Relaxed structures from a DFT study of an adlayer of acac on Ni/Si-terminated NiSi(010) (axes b < a < c)

They can include metastable forms and reference structures, such as a clean host or a free molecule. Learned potentials proposed many of the starting structures, and made any amorphous part.

A slab (C5H7Ni60O2Si60), relaxed in rev-vdW-DF2 with the first 48 atoms held:
134
Lattice="15.2252 0 0 -4.7476 11.3801 0 0 0 27.5" pbc="T T F"
Ni 6.304 1.151 6
Ni 13.917 1.151 6
Ni 0.941 2.584 6
Ni 8.554 2.584 6
Si 3.21 2.788 6
Si 10.822 2.788 6
Si -1.292 3.429 6
Si 6.32 3.429 6
Ni 2.184 4.944 6
Ni 9.797 4.944 6
Ni 4.434 6.378 6
Ni 12.046 6.378 6
Si -0.91 6.582 6
Si 6.702 6.582 6
Si 2.2 7.222 6
Si 9.813 7.222 6
Ni -1.936 8.738 6
Ni 5.677 8.738 6
Ni 0.314 10.171 6
Ni 7.926 10.171 6
Si 2.582 10.375 6
Si 10.195 10.375 6
Si -1.92 11.015 6
Si 5.693 11.015 6
Si 4.785 0.365 7.682
Si 12.397 0.365 7.682
Si 0.283 1.005 7.682
Si 7.895 1.005 7.682
Ni 2.552 1.209 7.682
Ni 10.164 1.209 7.682
Ni 4.801 2.643 7.682
Ni 12.414 2.643 7.682
Si 0.665 4.158 7.682
Si 8.277 4.158 7.682
Si 3.775 4.798 7.682
Si 11.388 4.798 7.682
Ni -1.569 5.003 7.682
Ni 6.044 5.003 7.682
Ni 0.681 6.436 7.682
Ni 8.294 6.436 7.682
Si 4.157 7.952 7.682
Si 11.77 7.952 7.682
Si -0.345 8.592 7.682
Si 7.268 8.592 7.682
Ni 1.924 8.796 7.682
Ni 9.537 8.796 7.682
Ni -3.439 10.229 7.682
Ni 4.174 10.229 7.682
Ni 0.958 2.554 9.342
Si 10.777 2.82 9.305
Si -1.252 3.378 9.302
Ni 9.766 4.962 9.347
Si -0.947 6.608 9.308
Si 2.231 7.183 9.326
Si 2.557 10.396 9.335
Si 5.699 10.984 9.326
Ni 13.925 1.116 9.388
Ni 6.281 1.152 9.366
Ni 8.527 2.585 9.352
Si 3.226 2.776 9.362
Si 6.311 3.428 9.362
Ni 2.197 4.9 9.408
Ni 4.453 6.363 9.353
Ni 12.014 6.387 9.35
Si 6.719 6.569 9.368
Si 9.793 7.251 9.39
Ni -1.954 8.746 9.357
Ni 5.686 8.715 9.357
Ni 7.933 10.148 9.376
Ni 0.29 10.184 9.402
Si 10.19 10.359 9.368
Si -1.924 11.024 9.359
Ni 10.162 1.208 10.946
Ni 12.38 2.67 10.919
Ni -1.577 4.977 10.897
Ni 0.661 6.408 10.932
Si 12.339 0.392 10.994
Si 7.907 0.998 11.024
Si 0.6 4.092 11.047
Si 11.382 4.78 10.995
Si 4.154 7.973 11.022
Si -0.309 8.527 10.993
Ni 1.941 8.776 10.97
Ni 4.155 10.243 10.984
Ni -3.454 10.258 11.027
Si 4.752 0.399 11.098
Si 0.314 1.053 11.108
Ni 2.564 1.213 11.062
Ni 4.801 2.66 11.083
Si 8.31 4.162 11.069
Si 3.838 4.811 11.059
Ni 6.089 4.986 11.068
Ni 8.286 6.445 11.076
Si 11.771 7.971 11.059
Si 7.294 8.593 11.067
Ni 9.576 8.786 11.164
Ni 2.117 4.948 12.442
Ni 13.796 1.205 12.491
Ni 12.086 6.293 12.535
Ni -1.885 8.619 12.526
Ni 0.27 10.103 12.516
Ni 6.321 1.088 12.582
Ni 8.607 2.518 12.575
Si 3.119 2.872 12.643
Si -1.329 3.483 12.645
Ni 9.839 4.861 12.602
Ni 4.382 6.395 12.581
Si -0.878 6.547 12.648
Si 2.229 7.198 12.629
Ni 5.638 8.767 12.561
Ni 7.862 10.212 12.558
Si 2.535 10.402 12.631
Si 10.875 2.801 12.669
Si 6.47 3.336 12.66
Si 6.622 6.691 12.682
Si 9.937 7.107 12.695
Si 10.116 10.521 12.717
Si -1.928 10.916 12.711
Si 5.724 11.051 12.664
Ni 0.827 2.597 12.809
O -4.202 10.45 14.128
O 3.369 2.379 14.257
C -3.045 11.303 14.323
C 1.213 1.333 14.55
C 2.024 2.456 14.677
H 0.26 1.368 15.091
H 2.072 4.559 15.159
H -2.03 9.744 15.439
C 1.728 3.607 15.591
C -2.321 10.798 15.572
H 3.335 0.014 15.747
H 0.656 3.677 15.815
H 2.282 3.447 16.533
H -2.98 10.871 16.451

A slab (C5H7Ni60O2Si60), relaxed in rev-vdW-DF2 with the first 48 atoms held:
134
Lattice="15.2252 0 0 -4.7476 11.3801 0 0 0 27.5" pbc="T T F"
Ni 6.304 1.151 6
Ni 13.917 1.151 6
Ni 0.941 2.584 6
Ni 8.554 2.584 6
Si 3.21 2.788 6
Si 10.822 2.788 6
Si -1.292 3.429 6
Si 6.32 3.429 6
Ni 2.184 4.944 6
Ni 9.797 4.944 6
Ni 4.434 6.378 6
Ni 12.046 6.378 6
Si -0.91 6.582 6
Si 6.702 6.582 6
Si 2.2 7.222 6
Si 9.813 7.222 6
Ni -1.936 8.738 6
Ni 5.677 8.738 6
Ni 0.314 10.171 6
Ni 7.926 10.171 6
Si 2.582 10.375 6
Si 10.195 10.375 6
Si -1.92 11.015 6
Si 5.693 11.015 6
Si 4.785 0.365 7.682
Si 12.397 0.365 7.682
Si 0.283 1.005 7.682
Si 7.895 1.005 7.682
Ni 2.552 1.209 7.682
Ni 10.164 1.209 7.682
Ni 4.801 2.643 7.682
Ni 12.414 2.643 7.682
Si 0.665 4.158 7.682
Si 8.277 4.158 7.682
Si 3.775 4.798 7.682
Si 11.388 4.798 7.682
Ni -1.569 5.003 7.682
Ni 6.044 5.003 7.682
Ni 0.681 6.436 7.682
Ni 8.294 6.436 7.682
Si 4.157 7.952 7.682
Si 11.77 7.952 7.682
Si -0.345 8.592 7.682
Si 7.268 8.592 7.682
Ni 1.924 8.796 7.682
Ni 9.537 8.796 7.682
Ni -3.439 10.229 7.682
Ni 4.174 10.229 7.682
Ni 6.32 1.138 9.348
Si 3.168 2.844 9.296
Si 6.364 3.414 9.32
Ni 2.16 4.957 9.347
Si 6.658 6.604 9.334
Si 9.822 7.175 9.317
Si 10.133 10.397 9.289
Si -1.855 10.945 9.273
Ni 13.876 1.176 9.367
Ni 0.905 2.601 9.376
Ni 8.577 2.574 9.368
Si 10.863 2.769 9.41
Si -1.323 3.457 9.4
Ni 9.812 4.911 9.375
Ni 12.053 6.342 9.362
Ni 4.389 6.386 9.423
Si -0.912 6.546 9.36
Si 2.196 7.23 9.352
Ni -1.92 8.683 9.378
Ni 5.645 8.749 9.36
Ni 0.341 10.132 9.359
Ni 7.881 10.181 9.356
Si 2.6 10.372 9.365
Si 5.665 11.031 9.377
Ni 2.589 1.172 10.832
Si 0.319 0.911 10.931
Ni 4.793 2.655 10.895
Ni 9.528 8.784 10.914
Ni -3.446 10.219 10.86
Si 4.767 0.384 10.979
Si 8.245 4.186 11.024
Ni 6.021 4.988 10.972
Ni 0.685 6.447 11.02
Ni 8.26 6.457 10.974
Si 11.713 7.958 10.982
Si 7.267 8.585 11.02
Si 12.398 0.391 11.073
Si 7.893 1.047 11.082
Ni 10.178 1.202 11.101
Si 0.726 4.187 11.092
Si 3.715 4.745 11.085
Si 11.432 4.83 11.099
Si 4.152 7.995 11.105
Si -0.323 8.559 11.089
Ni 1.942 8.777 11.052
Ni 4.149 10.264 11.088
Ni 12.414 2.687 11.201
Ni -1.501 4.992 11.152
Ni 1.054 2.394 12.407
Ni 14.01 1.021 12.535
Ni 4.412 6.313 12.543
Ni -2.049 8.792 12.486
Ni 7.997 10.112 12.544
Ni 6.181 1.208 12.563
Ni 8.456 2.627 12.601
Si 3.3 2.692 12.643
Ni 9.729 5.003 12.552
Ni 11.998 6.45 12.577
Ni 5.702 8.679 12.608
Ni 0.197 10.211 12.553
Si 2.427 10.52 12.613
Si -1.95 11.08 12.611
Si 10.683 2.923 12.7
Si -1.071 3.279 12.696
Si 6.317 3.473 12.672
Si 6.677 6.605 12.65
Si 2.247 7.083 12.689
Si 9.851 7.284 12.653
Si 10.292 10.339 12.653
Si 5.839 10.925 12.681
Ni 2.164 4.761 12.795
Si -0.947 6.721 12.763
O 1.365 7.652 14.023
O -0.949 4.056 14.234
C 0.299 6.714 14.333
C 0.977 5.388 14.626
C 0.315 4.182 14.732
H 0.676 2.074 15.011
H 1.867 5.494 15.263
H -0.834 8.246 15.365
C 0.804 3.03 15.547
C -0.425 7.244 15.567
H 1.857 3.149 15.831
H -1.254 6.573 15.838
H 0.276 7.314 16.415
H 0.184 2.972 16.459

A slab (C5H7Ni60O2Si60), relaxed in rev-vdW-DF2 with the first 48 atoms held:
134
Lattice="15.2252 0 0 -4.7476 11.3801 0 0 0 27.5" pbc="T T F"
Ni 6.304 1.151 6
Ni 13.917 1.151 6
Ni 0.941 2.584 6
Ni 8.554 2.584 6
Si 3.21 2.788 6
Si 10.822 2.788 6
Si -1.292 3.429 6
Si 6.32 3.429 6
Ni 2.184 4.944 6
Ni 9.797 4.944 6
Ni 4.434 6.378 6
Ni 12.046 6.378 6
Si -0.91 6.582 6
Si 6.702 6.582 6
Si 2.2 7.222 6
Si 9.813 7.222 6
Ni -1.936 8.738 6
Ni 5.677 8.738 6
Ni 0.314 10.171 6
Ni 7.926 10.171 6
Si 2.582 10.375 6
Si 10.195 10.375 6
Si -1.92 11.015 6
Si 5.693 11.015 6
Si 4.785 0.365 7.682
Si 12.397 0.365 7.682
Si 0.283 1.005 7.682
Si 7.895 1.005 7.682
Ni 2.552 1.209 7.682
Ni 10.164 1.209 7.682
Ni 4.801 2.643 7.682
Ni 12.414 2.643 7.682
Si 0.665 4.158 7.682
Si 8.277 4.158 7.682
Si 3.775 4.798 7.682
Si 11.388 4.798 7.682
Ni -1.569 5.003 7.682
Ni 6.044 5.003 7.682
Ni 0.681 6.436 7.682
Ni 8.294 6.436 7.682
Si 4.157 7.952 7.682
Si 11.77 7.952 7.682
Si -0.345 8.592 7.682
Si 7.268 8.592 7.682
Ni 1.924 8.796 7.682
Ni 9.537 8.796 7.682
Ni -3.439 10.229 7.682
Ni 4.174 10.229 7.682
Ni 6.32 1.138 9.348
Si 3.168 2.844 9.296
Si 6.363 3.414 9.321
Ni 2.16 4.957 9.347
Si 6.658 6.604 9.334
Si 9.822 7.175 9.317
Si 10.133 10.397 9.289
Si -1.856 10.945 9.273
Ni 13.876 1.175 9.367
Ni 0.905 2.601 9.376
Ni 8.577 2.574 9.368
Si 10.863 2.769 9.409
Si -1.323 3.457 9.399
Ni 9.812 4.911 9.375
Ni 12.052 6.342 9.362
Ni 4.389 6.386 9.423
Si -0.913 6.546 9.36
Si 2.197 7.23 9.352
Ni -1.921 8.683 9.379
Ni 5.645 8.749 9.36
Ni 0.341 10.132 9.359
Ni 7.881 10.181 9.355
Si 2.6 10.372 9.365
Si 5.665 11.031 9.376
Ni 2.589 1.172 10.833
Si 0.318 0.911 10.931
Ni 4.793 2.655 10.896
Ni 9.528 8.784 10.914
Ni -3.446 10.219 10.861
Si 4.767 0.384 10.979
Si 8.244 4.186 11.025
Ni 6.021 4.988 10.973
Ni 0.685 6.447 11.019
Ni 8.26 6.457 10.975
Si 11.713 7.958 10.982
Si 7.267 8.585 11.02
Si 12.397 0.39 11.072
Si 7.893 1.047 11.081
Ni 10.178 1.202 11.1
Si 0.726 4.187 11.092
Si 3.714 4.745 11.086
Si 11.432 4.829 11.098
Si 4.152 7.995 11.105
Si -0.323 8.559 11.089
Ni 1.942 8.777 11.052
Ni 4.149 10.264 11.087
Ni 12.414 2.686 11.2
Ni -1.501 4.992 11.151
Ni 1.053 2.395 12.407
Ni 14.009 1.021 12.535
Ni 4.412 6.313 12.543
Ni -2.048 8.792 12.486
Ni 7.996 10.113 12.544
Ni 6.182 1.207 12.563
Ni 8.456 2.626 12.601
Si 3.299 2.692 12.643
Ni 9.729 5.002 12.552
Ni 11.998 6.449 12.576
Ni 5.702 8.68 12.608
Ni 0.198 10.211 12.553
Si 2.428 10.519 12.613
Si -1.948 11.079 12.611
Si 10.683 2.923 12.7
Si -1.072 3.278 12.693
Si 6.318 3.472 12.672
Si 6.675 6.605 12.65
Si 2.247 7.084 12.689
Si 9.852 7.283 12.653
Si 10.291 10.338 12.653
Si 5.838 10.925 12.681
Ni 2.163 4.761 12.796
Si -0.947 6.72 12.762
O 1.363 7.652 14.023
O -0.949 4.057 14.232
C 0.299 6.713 14.333
C 0.977 5.387 14.625
C 0.314 4.181 14.731
H 0.677 2.074 15.005
H 1.866 5.492 15.264
H -0.838 8.242 15.366
C 0.802 3.027 15.545
C -0.426 7.241 15.567
H 1.853 3.148 15.832
H -1.253 6.568 15.839
H 0.275 7.312 16.415
H 0.179 2.966 16.454

A slab (C10H14Ni60O4Si60), relaxed in rev-vdW-DF2 with the first 48 atoms held:
148
Lattice="15.2252 0 0 -4.7476 11.3801 0 0 0 27.5" pbc="T T F"
Ni 6.304 1.151 6
Ni 13.917 1.151 6
Ni 0.941 2.584 6
Ni 8.554 2.584 6
Si 3.21 2.788 6
Si 10.822 2.788 6
Si -1.292 3.429 6
Si 6.32 3.429 6
Ni 2.184 4.944 6
Ni 9.797 4.944 6
Ni 4.434 6.378 6
Ni 12.046 6.378 6
Si -0.91 6.582 6
Si 6.702 6.582 6
Si 2.2 7.222 6
Si 9.813 7.222 6
Ni -1.936 8.738 6
Ni 5.677 8.738 6
Ni 0.314 10.171 6
Ni 7.926 10.171 6
Si 2.582 10.375 6
Si 10.195 10.375 6
Si -1.92 11.015 6
Si 5.693 11.015 6
Si 4.785 0.365 7.682
Si 12.397 0.365 7.682
Si 0.283 1.005 7.682
Si 7.895 1.005 7.682
Ni 2.552 1.209 7.682
Ni 10.164 1.209 7.682
Ni 4.801 2.643 7.682
Ni 12.414 2.643 7.682
Si 0.665 4.158 7.682
Si 8.277 4.158 7.682
Si 3.775 4.798 7.682
Si 11.388 4.798 7.682
Ni -1.569 5.003 7.682
Ni 6.044 5.003 7.682
Ni 0.681 6.436 7.682
Ni 8.294 6.436 7.682
Si 4.157 7.952 7.682
Si 11.77 7.952 7.682
Si -0.345 8.592 7.682
Si 7.268 8.592 7.682
Ni 1.924 8.796 7.682
Ni 9.537 8.796 7.682
Ni -3.439 10.229 7.682
Ni 4.174 10.229 7.682
Ni 0.942 2.557 9.331
Ni 8.554 2.557 9.331
Si 3.197 2.792 9.334
Si 10.81 2.792 9.334
Si -1.275 3.377 9.314
Si 6.338 3.377 9.314
Ni 4.427 6.383 9.334
Ni 12.04 6.383 9.335
Si -0.919 6.608 9.319
Si 6.694 6.608 9.319
Si -1.916 11.016 9.347
Si 5.696 11.016 9.347
Ni 6.295 1.121 9.399
Ni 13.908 1.121 9.399
Ni 2.171 4.928 9.383
Ni 9.784 4.928 9.383
Si 2.209 7.23 9.366
Si 9.822 7.23 9.366
Ni -1.935 8.739 9.357
Ni 5.677 8.739 9.357
Ni 0.305 10.168 9.41
Ni 7.918 10.168 9.41
Si 2.567 10.374 9.356
Si 10.179 10.374 9.356
Ni -1.557 4.988 10.9
Ni 6.056 4.989 10.9
Ni 2.554 1.224 11.033
Ni 10.167 1.224 11.033
Ni 4.768 2.681 11.023
Ni 12.381 2.681 11.024
Si 0.616 4.092 11.047
Si 8.229 4.092 11.047
Si 3.813 4.804 10.993
Si 11.425 4.804 10.993
Ni 0.674 6.41 10.976
Ni 8.286 6.41 10.976
Si 4.16 7.976 11.034
Si 11.772 7.976 11.034
Si -0.283 8.531 11.018
Si 7.33 8.531 11.018
Ni -3.446 10.256 10.997
Ni 4.167 10.256 10.998
Si 4.713 0.409 11.058
Si 12.326 0.409 11.058
Si 0.325 1.043 11.083
Si 7.938 1.043 11.083
Ni 1.974 8.792 11.117
Ni 9.586 8.792 11.117
Ni 2.155 4.908 12.446
Ni 9.768 4.907 12.446
Ni 6.241 1.182 12.482
Ni 13.853 1.182 12.482
Ni 4.438 6.328 12.534
Ni 12.051 6.328 12.533
Ni -1.892 8.636 12.503
Ni 5.721 8.636 12.504
Ni 0.246 10.154 12.519
Ni 7.858 10.154 12.519
Si 3.158 2.846 12.638
Si 10.771 2.845 12.639
Si -1.264 3.46 12.629
Si 6.349 3.46 12.629
Si -0.913 6.548 12.662
Si 6.7 6.549 12.662
Si 2.275 7.13 12.657
Si 9.888 7.13 12.657
Si 2.506 10.502 12.684
Si 10.119 10.502 12.684
Si -1.943 10.933 12.687
Si 5.67 10.933 12.688
Ni 0.865 2.58 12.799
Ni 8.478 2.58 12.798
O -4.213 10.419 14.105
O 3.4 10.419 14.105
O 3.383 2.324 14.249
O 10.996 2.324 14.25
C -3.06 11.278 14.301
C 4.552 11.278 14.301
C 1.206 1.308 14.531
C 8.818 1.309 14.53
C 2.033 2.422 14.658
C 9.645 2.422 14.657
H 0.254 1.352 15.074
H 7.866 1.353 15.073
H 2.104 4.521 15.157
H 9.728 4.52 15.161
H -2.031 9.716 15.404
H 5.581 9.717 15.404
C -2.33 10.767 15.545
C 5.282 10.768 15.545
C 1.753 3.568 15.583
C 9.365 3.57 15.582
H -1.427 11.369 15.725
H 6.185 11.37 15.725
H 0.682 3.648 15.81
H 8.292 3.658 15.798
H -2.99 10.83 16.425
H 4.622 10.83 16.425
H 2.308 3.396 16.523
H 9.908 3.392 16.527

A slab (C10H14Ni60O4Si60), relaxed in rev-vdW-DF2 with the first 48 atoms held:
148
Lattice="15.2252 0 0 -4.7476 11.3801 0 0 0 27.5" pbc="T T F"
Ni 6.304 1.151 6
Ni 13.917 1.151 6
Ni 0.941 2.584 6
Ni 8.554 2.584 6
Si 3.21 2.788 6
Si 10.822 2.788 6
Si -1.292 3.429 6
Si 6.32 3.429 6
Ni 2.184 4.944 6
Ni 9.797 4.944 6
Ni 4.434 6.378 6
Ni 12.046 6.378 6
Si -0.91 6.582 6
Si 6.702 6.582 6
Si 2.2 7.222 6
Si 9.813 7.222 6
Ni -1.936 8.738 6
Ni 5.677 8.738 6
Ni 0.314 10.171 6
Ni 7.926 10.171 6
Si 2.582 10.375 6
Si 10.195 10.375 6
Si -1.92 11.015 6
Si 5.693 11.015 6
Si 4.785 0.365 7.682
Si 12.397 0.365 7.682
Si 0.283 1.005 7.682
Si 7.895 1.005 7.682
Ni 2.552 1.209 7.682
Ni 10.164 1.209 7.682
Ni 4.801 2.643 7.682
Ni 12.414 2.643 7.682
Si 0.665 4.158 7.682
Si 8.277 4.158 7.682
Si 3.775 4.798 7.682
Si 11.388 4.798 7.682
Ni -1.569 5.003 7.682
Ni 6.044 5.003 7.682
Ni 0.681 6.436 7.682
Ni 8.294 6.436 7.682
Si 4.157 7.952 7.682
Si 11.77 7.952 7.682
Si -0.345 8.592 7.682
Si 7.268 8.592 7.682
Ni 1.924 8.796 7.682
Ni 9.537 8.796 7.682
Ni -3.439 10.229 7.682
Ni 4.174 10.229 7.682
Si 10.805 2.809 9.341
Ni 4.431 6.35 9.349
Si -0.931 6.578 9.347
Si 6.682 6.569 9.338
Si 2.197 7.184 9.322
Si 9.825 7.202 9.33
Ni 0.298 10.171 9.337
Si 2.549 10.399 9.297
Si 10.184 10.374 9.335
Si -1.913 10.998 9.342
Si 5.73 11.007 9.328
Ni 6.286 1.171 9.364
Ni 13.921 1.153 9.356
Ni 0.946 2.595 9.401
Ni 8.544 2.589 9.384
Si 3.237 2.792 9.385
Si -1.278 3.437 9.351
Si 6.298 3.447 9.383
Ni 2.182 4.922 9.372
Ni 9.79 4.936 9.367
Ni 12.022 6.361 9.38
Ni -1.95 8.706 9.4
Ni 5.675 8.717 9.362
Ni 7.927 10.15 9.352
Ni 1.935 8.799 10.928
Ni 4.17 10.225 10.905
Si 4.788 0.39 11.036
Si 12.385 0.387 11.007
Si 7.948 0.924 10.963
Si 0.341 0.953 11
Ni 2.588 1.202 11.027
Ni 10.225 1.181 11.024
Ni 12.405 2.673 10.984
Si 8.274 4.203 11.036
Ni -1.587 5.015 11.045
Ni 0.667 6.467 11.032
Ni 8.276 6.463 10.986
Si 4.1 7.958 10.975
Si -0.298 8.593 11.02
Si 7.273 8.556 11.044
Ni 9.535 8.763 10.992
Ni -3.44 10.208 10.982
Si 0.609 4.214 11.063
Si 3.816 4.813 11.059
Si 11.358 4.818 11.133
Ni 6.087 5.004 11.109
Si 11.703 7.902 11.103
Ni 4.799 2.679 11.15
Ni 8.604 2.477 12.417
Ni 6.37 1.049 12.514
Ni 13.928 1.095 12.462
Ni 0.858 2.564 12.502
Ni 2.163 4.968 12.533
Ni 4.399 6.422 12.541
Ni -1.954 8.716 12.458
Ni 5.58 8.741 12.474
Ni 0.349 10.146 12.539
Ni 7.877 10.157 12.519
Si -0.975 6.635 12.63
Si 2.275 7.248 12.645
Si 10.135 10.421 12.586
Si -1.817 10.947 12.631
Si 5.714 10.969 12.649
Si 10.826 2.838 12.667
Si 3.08 2.888 12.662
Si 6.476 3.311 12.669
Si -1.326 3.371 12.682
Ni 9.666 4.865 12.691
Si 6.66 6.701 12.729
Si 9.783 7.16 12.681
Si 2.636 10.357 12.664
Ni 11.951 6.345 12.781
O 8.895 7.679 14.038
O 11.656 2.827 14.135
O 6.598 4.073 14.217
C 12.813 3.695 14.316
O -0.743 6.146 14.252
C 7.848 6.711 14.324
C 12.326 5.102 14.552
C 8.54 5.389 14.583
C 7.879 4.179 14.681
C -2.088 6.225 14.664
H 8.188 2.061 14.965
H 11.389 5.14 15.117
H -2.031 8.331 15.131
H 9.425 5.485 15.226
H 13.862 2.136 15.401
H 6.674 8.2 15.37
C 8.379 3.018 15.48
C 13.561 3.185 15.547
C 7.099 7.203 15.558
C -2.394 7.386 15.564
H 9.45 3.103 15.701
H -0.761 3.79 15.716
H 6.28 6.511 15.806
H 11.753 7.472 15.759
H 7.808 2.989 16.426
H 12.914 3.245 16.438
H 7.788 7.269 16.417
H -1.866 7.234 16.523

A slab (C10H14Ni60O4Si60), relaxed in rev-vdW-DF2 with the first 48 atoms held:
148
Lattice="15.2252 0 0 -4.7476 11.3801 0 0 0 27.5" pbc="T T F"
Ni 6.304 1.151 6
Ni 13.917 1.151 6
Ni 0.941 2.584 6
Ni 8.554 2.584 6
Si 3.21 2.788 6
Si 10.822 2.788 6
Si -1.292 3.429 6
Si 6.32 3.429 6
Ni 2.184 4.944 6
Ni 9.797 4.944 6
Ni 4.434 6.378 6
Ni 12.046 6.378 6
Si -0.91 6.582 6
Si 6.702 6.582 6
Si 2.2 7.222 6
Si 9.813 7.222 6
Ni -1.936 8.738 6
Ni 5.677 8.738 6
Ni 0.314 10.171 6
Ni 7.926 10.171 6
Si 2.582 10.375 6
Si 10.195 10.375 6
Si -1.92 11.015 6
Si 5.693 11.015 6
Si 4.785 0.365 7.682
Si 12.397 0.365 7.682
Si 0.283 1.005 7.682
Si 7.895 1.005 7.682
Ni 2.552 1.209 7.682
Ni 10.164 1.209 7.682
Ni 4.801 2.643 7.682
Ni 12.414 2.643 7.682
Si 0.665 4.158 7.682
Si 8.277 4.158 7.682
Si 3.775 4.798 7.682
Si 11.388 4.798 7.682
Ni -1.569 5.003 7.682
Ni 6.044 5.003 7.682
Ni 0.681 6.436 7.682
Ni 8.294 6.436 7.682
Si 4.157 7.952 7.682
Si 11.77 7.952 7.682
Si -0.345 8.592 7.682
Si 7.268 8.592 7.682
Ni 1.924 8.796 7.682
Ni 9.537 8.796 7.682
Ni -3.439 10.229 7.682
Ni 4.174 10.229 7.682
Ni 8.585 2.56 9.349
Si 3.149 2.856 9.274
Si 6.383 3.391 9.296
Ni 2.151 4.972 9.336
Si 6.651 6.609 9.316
Si 9.832 7.163 9.315
Si 10.136 10.4 9.297
Si -1.87 10.94 9.274
Ni 6.323 1.124 9.376
Ni 13.873 1.175 9.369
Ni 0.898 2.6 9.371
Si 10.869 2.775 9.393
Si -1.311 3.46 9.391
Ni 9.821 4.891 9.424
Ni 12.068 6.348 9.354
Ni 4.381 6.391 9.413
Si -0.896 6.552 9.362
Si 2.194 7.255 9.369
Ni -1.916 8.683 9.384
Ni 5.648 8.754 9.353
Ni 0.339 10.127 9.364
Ni 7.879 10.19 9.398
Si 2.588 10.377 9.353
Si 5.68 11.04 9.363
Ni 2.576 1.183 10.816
Ni 4.774 2.669 10.849
Si 0.311 0.92 10.938
Ni 6.01 4.973 10.911
Ni 8.257 6.417 10.944
Ni 9.529 8.777 10.916
Ni -3.454 10.226 10.888
Si 4.733 0.39 10.954
Ni 0.706 6.452 11.027
Si 11.721 7.964 10.983
Si 7.284 8.534 10.991
Ni 4.159 10.284 11.021
Si 12.351 0.421 11.098
Si 7.917 1.079 11.12
Ni 10.176 1.233 11.081
Si 8.207 4.104 11.053
Si 0.745 4.187 11.097
Si 3.7 4.742 11.059
Si 11.49 4.829 11.086
Ni -1.47 5.003 11.146
Si 4.147 8.013 11.087
Si -0.289 8.56 11.089
Ni 1.973 8.804 11.11
Ni 12.441 2.694 11.175
Ni 1.068 2.397 12.413
Ni 9.741 4.974 12.428
Ni 13.989 1.033 12.524
Ni 6.139 1.226 12.489
Ni 4.423 6.305 12.502
Ni 5.727 8.638 12.546
Ni -2.012 8.799 12.461
Ni 7.905 10.117 12.491
Ni 0.221 10.234 12.536
Si 3.321 2.693 12.637
Si 6.268 3.488 12.642
Ni 12.017 6.448 12.568
Si 6.684 6.55 12.629
Si 9.854 7.232 12.617
Si 10.2 10.34 12.619
Si -1.931 11.088 12.602
Si 10.72 2.893 12.674
Si -1.06 3.282 12.686
Si 2.262 7.09 12.708
Si 2.479 10.539 12.682
Si 5.686 10.932 12.717
Ni 8.426 2.613 12.818
Ni 2.185 4.764 12.795
Si -0.927 6.727 12.765
O 1.384 7.64 14.053
O 3.38 10.463 14.098
O -0.945 4.055 14.229
O 10.953 2.393 14.291
C 0.312 6.706 14.344
C 4.537 11.307 14.316
C 8.797 1.337 14.551
C 0.984 5.377 14.633
C 9.604 2.46 14.696
C 0.317 4.173 14.73
H 0.676 2.061 14.989
H 7.835 1.367 15.077
H 9.642 4.561 15.184
H 1.876 5.476 15.268
H -0.825 8.234 15.377
H 5.53 9.734 15.434
C 0.802 3.011 15.535
C 9.291 3.608 15.609
C -0.42 7.23 15.577
C 5.239 10.787 15.572
H 10.893 -0.001 15.769
H 1.854 3.128 15.823
H 8.215 3.678 15.814
H -1.253 6.56 15.837
H 0.177 2.944 16.443
H 0.274 7.293 16.431
H 4.565 10.853 16.441
H 9.828 3.447 16.561
